Relaxed structures from a DFT study of interstitial H in amorphous In-Ga-Zn oxide (In:Ga:Zn = 1:1:2)

They can include metastable forms and reference structures, such as a clean host or a free molecule. Learned potentials proposed many of the starting structures, and made any amorphous part.

A periodic cell (Ga18HIn18O90Zn36, charge -1), relaxed in r2SCAN:
163
Lattice="12.8108 0 0 0 12.8108 0 0 0 12.8108" pbc="T T T"
O 9.603 3.994 0.002
Zn 0.216 4.3 0.224
O 6.736 5.183 0.228
O 11.948 5.898 0.389
O 3.835 9.093 0.443
Ga 3.17 3.209 0.507
Zn 7.237 7.09 0.471
O 2.407 1.58 0.641
O 8.662 10.316 0.59
O 2.012 4.63 0.731
Zn 1.906 8.58 0.676
In 4.315 11.284 0.699
Ga 9.098 12.092 0.759
O 5.037 0.463 0.915
O 12.029 2.672 0.999
Ga 6.77 0.805 1.123
O 4.392 6.018 1.319
Ga 11.474 9.852 1.332
O 0.51 12.524 1.508
O 7.088 2.608 1.616
Ga 10.474 3.524 1.597
O 10.781 8.211 1.832
In 11.524 0.677 1.957
In 5.799 4.439 1.958
Ga 2.691 5.806 2.005
Zn 4.926 8.435 1.956
O 0.48 9.573 1.956
O 4.207 3.128 2.078
O 6.874 7.964 2.071
Zn 3.608 1.008 2.191
Zn 11.572 6.427 2.208
O 1.957 7.453 2.203
Zn 7.549 9.885 2.152
O 5.68 10.457 2.217
O 10.719 11.391 2.158
O 8.021 12.731 2.177
O 9.909 2.021 2.436
O 3.273 11.803 2.46
O 10.338 4.968 2.669
In 1.347 11.232 2.922
H 8.929 6.562 2.972
In 8.13 1.848 3.422
O 6.774 5.214 3.496
Ga 0.691 8.246 3.477
O 2.501 4.896 3.6
Zn 10.101 8.552 3.611
O 12.807 6.478 3.747
Zn 4.801 11.182 3.651
O 8.676 9.873 3.785
O 8.949 6.908 3.88
O 4.838 8.155 3.883
Zn 9.825 11.493 3.869
O 11.975 0.705 3.994
O 3.041 1.549 4.02
Zn 3.635 3.395 3.971
In 6.778 7.247 4.162
O 6.306 0.991 4.334
O 11.941 8.904 4.396
O 2.008 9.305 4.39
Zn 9.645 4.94 4.48
Ga 0.937 5.075 4.525
O 9.07 0.342 4.719
In 1.039 1.334 4.67
O 0.207 3.378 4.673
O 1.293 12.045 4.772
O 8.45 3.392 4.991
Ga 3.462 8.309 5.032
Zn 4.512 0.905 5.208
Zn 6.693 4.235 5.197
Zn 10.753 1.051 5.336
O 4.243 11.707 5.333
O 4.815 3.666 5.474
Ga 7.419 0.154 5.57
O 2.916 6.717 5.64
O 10.254 10.745 5.681
O 7.331 8.5 5.776
Ga 8.491 9.941 5.794
O 7.146 11.221 5.899
Zn 4.401 5.578 5.985
O 6.277 6.006 6.002
In 11.278 6.279 6.056
Ga 11.69 9.668 6.059
In 2.31 10.884 6.107
O 0.567 5.421 6.354
Zn 5.417 10.604 6.513
O 3.828 9.374 6.593
O 0.993 1.633 6.698
In 12.517 3.373 6.769
O 10.643 2.104 6.885
Zn 8.715 2.66 6.889
O 0.357 10.31 6.943
O 7.429 1.205 7.048
O 4.201 1.244 7.096
O 11.068 8.167 7.051
Zn 6.906 7.352 7.228
Zn 2.002 6.282 7.322
Zn 4.232 3.181 7.417
O 3.561 4.961 7.732
O 8.818 9.81 7.728
O 11.18 5.034 7.792
Zn 2.358 1.025 7.88
O 8.156 3.912 8.248
O 2.301 11.786 8.167
O 5.639 11.299 8.309
In 5.879 0.746 8.397
Ga 9.826 8.429 8.419
Zn 3.899 8.641 8.441
Zn 9.403 5.326 8.455
O 8.506 7.049 8.476
Ga 0.471 11.301 8.49
Zn 11.301 1.406 8.632
O 2.267 7.619 8.638
O 5.55 7.6 8.634
O 12.588 2.931 8.799
O 11.972 12.473 8.936
O 5.441 2.797 8.987
Zn 4.516 5.923 9.067
In 7.723 10.908 9.053
Zn 3.97 11.53 9.417
O 2.565 2.056 9.476
Ga 6.878 3.756 9.56
O 7.426 0.029 9.674
In 12.169 4.801 9.689
O 6.183 5.38 10.131
O 10.531 8.501 10.094
O 0.332 10.398 10.105
O 4.704 0.329 10.243
O 0.12 6.603 10.245
In 7.146 7.329 10.166
O 3.744 9.682 10.168
Zn 0.922 2.208 10.271
O 10.15 5.1 10.331
O 10.391 1.673 10.394
Ga 1.878 7.091 10.372
O 7.56 9.341 10.367
Zn 4.152 2.22 10.502
O 9.579 11.39 10.561
O 3.389 6.145 10.696
Zn 8.918 0.49 10.825
Zn 9.55 3.337 10.76
Zn 12.331 8.589 10.805
O 7.682 2.879 10.954
In 11.605 11.784 11.002
Zn 2.01 10.222 11.066
O 12.73 3.522 11.314
Zn 6.215 12.46 11.271
O 0.25 0.581 11.46
O 1.41 8.418 11.647
Ga 4.875 9.177 11.613
In 9.301 9.49 11.587
O 5.779 7.596 11.819
Zn 11.605 1.904 12.004
O 4.345 3.492 11.952
In 4.863 5.588 12.012
O 8.656 7.329 11.98
O 5.639 10.783 11.98
In 10.192 5.998 12.21
O 11.449 9.943 12.293
O 2.515 11.563 12.324
O 7.721 0.26 12.417
Ga 1.455 0.166 12.803
O 10.577 0.173 12.801
Zn 7.686 3.505 12.755

A periodic cell (Ga18HIn18O90Zn36, charge -1), relaxed in HSE06:
163
Lattice="12.8108 0 0 0 12.8108 0 0 0 12.8108" pbc="T T T"
O 10.578 0.178 0.012
O 9.582 3.979 0.012
Zn 0.188 4.298 0.218
O 6.717 5.183 0.232
O 11.904 5.889 0.367
O 3.839 9.111 0.448
Ga 3.156 3.219 0.507
Zn 7.211 7.095 0.464
O 2.416 1.578 0.616
O 8.675 10.326 0.58
Zn 1.917 8.58 0.676
In 4.311 11.299 0.686
O 1.977 4.612 0.752
Ga 9.102 12.1 0.758
O 5.046 0.456 0.927
O 12.007 2.667 1.002
Ga 6.775 0.806 1.123
O 4.361 5.968 1.294
Ga 11.482 9.859 1.338
O 0.513 12.543 1.519
O 7.081 2.603 1.628
Ga 10.457 3.514 1.602
O 10.793 8.225 1.843
In 5.778 4.435 1.947
In 11.524 0.68 1.966
Ga 2.67 5.798 2.005
Zn 4.941 8.505 1.981
O 0.487 9.585 1.972
O 4.196 3.127 2.074
O 6.87 7.974 2.07
Zn 7.56 9.889 2.147
Zn 3.597 1.017 2.178
Zn 11.558 6.426 2.19
O 1.969 7.457 2.198
O 5.686 10.482 2.202
O 10.736 11.394 2.17
O 8.027 12.738 2.171
O 3.263 11.803 2.442
O 9.91 2.019 2.462
O 10.329 4.963 2.659
In 1.345 11.247 2.917
H 8.927 6.533 2.974
In 8.127 1.834 3.426
O 6.721 5.234 3.479
Ga 0.695 8.245 3.475
O 2.481 4.898 3.605
Zn 10.098 8.535 3.617
Zn 4.79 11.204 3.631
O 0.012 6.473 3.699
O 8.68 9.869 3.782
O 8.938 6.892 3.871
O 4.855 8.199 3.903
Zn 9.828 11.48 3.875
O 11.993 0.725 3.991
O 3.034 1.548 4.021
Zn 3.614 3.397 3.966
In 6.778 7.252 4.157
O 6.323 0.987 4.353
O 11.946 8.87 4.418
O 2.008 9.299 4.396
Zn 9.668 4.937 4.481
Ga 0.907 5.073 4.512
O 9.076 0.337 4.723
In 1.044 1.333 4.683
O 0.198 3.376 4.688
O 1.3 12.045 4.764
O 8.443 3.389 4.981
Ga 3.467 8.321 5.037
Zn 4.513 0.909 5.212
Zn 6.691 4.246 5.169
Zn 10.751 1.077 5.315
O 4.23 11.711 5.319
O 4.816 3.662 5.459
Ga 7.434 0.148 5.582
O 2.948 6.727 5.64
O 10.253 10.714 5.682
O 7.367 8.478 5.769
Ga 8.488 9.936 5.793
O 7.146 11.215 5.892
Zn 4.418 5.573 5.983
O 6.29 6.009 5.99
In 11.276 6.277 6.092
Ga 11.69 9.648 6.066
In 2.298 10.882 6.099
O 0.563 5.43 6.343
Zn 5.399 10.639 6.509
O 3.814 9.394 6.595
O 1.019 1.658 6.694
In 12.527 3.378 6.775
O 10.655 2.114 6.878
Zn 8.717 2.665 6.887
O 0.351 10.316 6.937
O 4.226 1.24 7.106
O 7.446 1.19 7.06
O 11.068 8.164 7.076
Zn 6.92 7.342 7.225
Zn 2.024 6.27 7.302
Zn 4.269 3.183 7.4
O 3.584 4.959 7.727
O 8.813 9.813 7.735
O 11.19 5.043 7.816
Zn 2.376 1.028 7.881
O 2.297 11.784 8.153
O 8.162 3.913 8.257
O 5.647 11.307 8.305
In 5.901 0.753 8.409
Ga 9.82 8.438 8.432
Zn 3.898 8.646 8.437
Zn 9.406 5.331 8.476
O 8.507 7.055 8.497
Ga 0.473 11.301 8.484
Zn 11.304 1.409 8.631
O 2.287 7.595 8.639
O 5.557 7.608 8.628
O 12.59 2.943 8.794
O 11.99 12.479 8.941
O 5.456 2.799 8.983
In 7.702 10.889 9.045
Zn 4.509 5.936 9.074
Zn 3.98 11.541 9.409
O 2.557 2.029 9.495
Ga 6.877 3.773 9.559
In 12.162 4.794 9.706
O 7.441 12.809 9.671
O 6.186 5.394 10.131
O 10.53 8.507 10.102
O 0.334 10.394 10.095
O 4.728 0.337 10.232
O 0.134 6.586 10.238
In 7.133 7.343 10.166
O 3.744 9.693 10.167
Zn 0.91 2.201 10.269
O 10.15 5.081 10.345
O 10.384 1.669 10.393
Ga 1.882 7.082 10.368
O 7.581 9.341 10.37
Zn 4.153 2.225 10.493
O 9.613 11.38 10.575
O 3.388 6.14 10.704
Zn 8.936 0.454 10.822
Zn 9.527 3.319 10.762
Zn 12.335 8.578 10.8
O 7.66 2.897 10.956
In 11.624 11.768 10.998
Zn 2.007 10.215 11.065
O 12.718 3.509 11.311
Zn 6.228 12.46 11.27
O 0.241 0.562 11.47
O 1.419 8.408 11.643
Ga 4.86 9.184 11.618
In 9.315 9.493 11.59
O 5.765 7.603 11.807
Zn 11.6 1.886 12.008
O 4.323 3.501 11.95
In 4.857 5.584 12.008
O 8.65 7.326 11.986
O 5.622 10.789 11.97
In 10.148 5.97 12.214
O 11.463 9.948 12.302
O 2.507 11.561 12.325
O 7.725 0.268 12.419
Ga 1.452 0.163 12.808
Zn 7.667 3.505 12.761
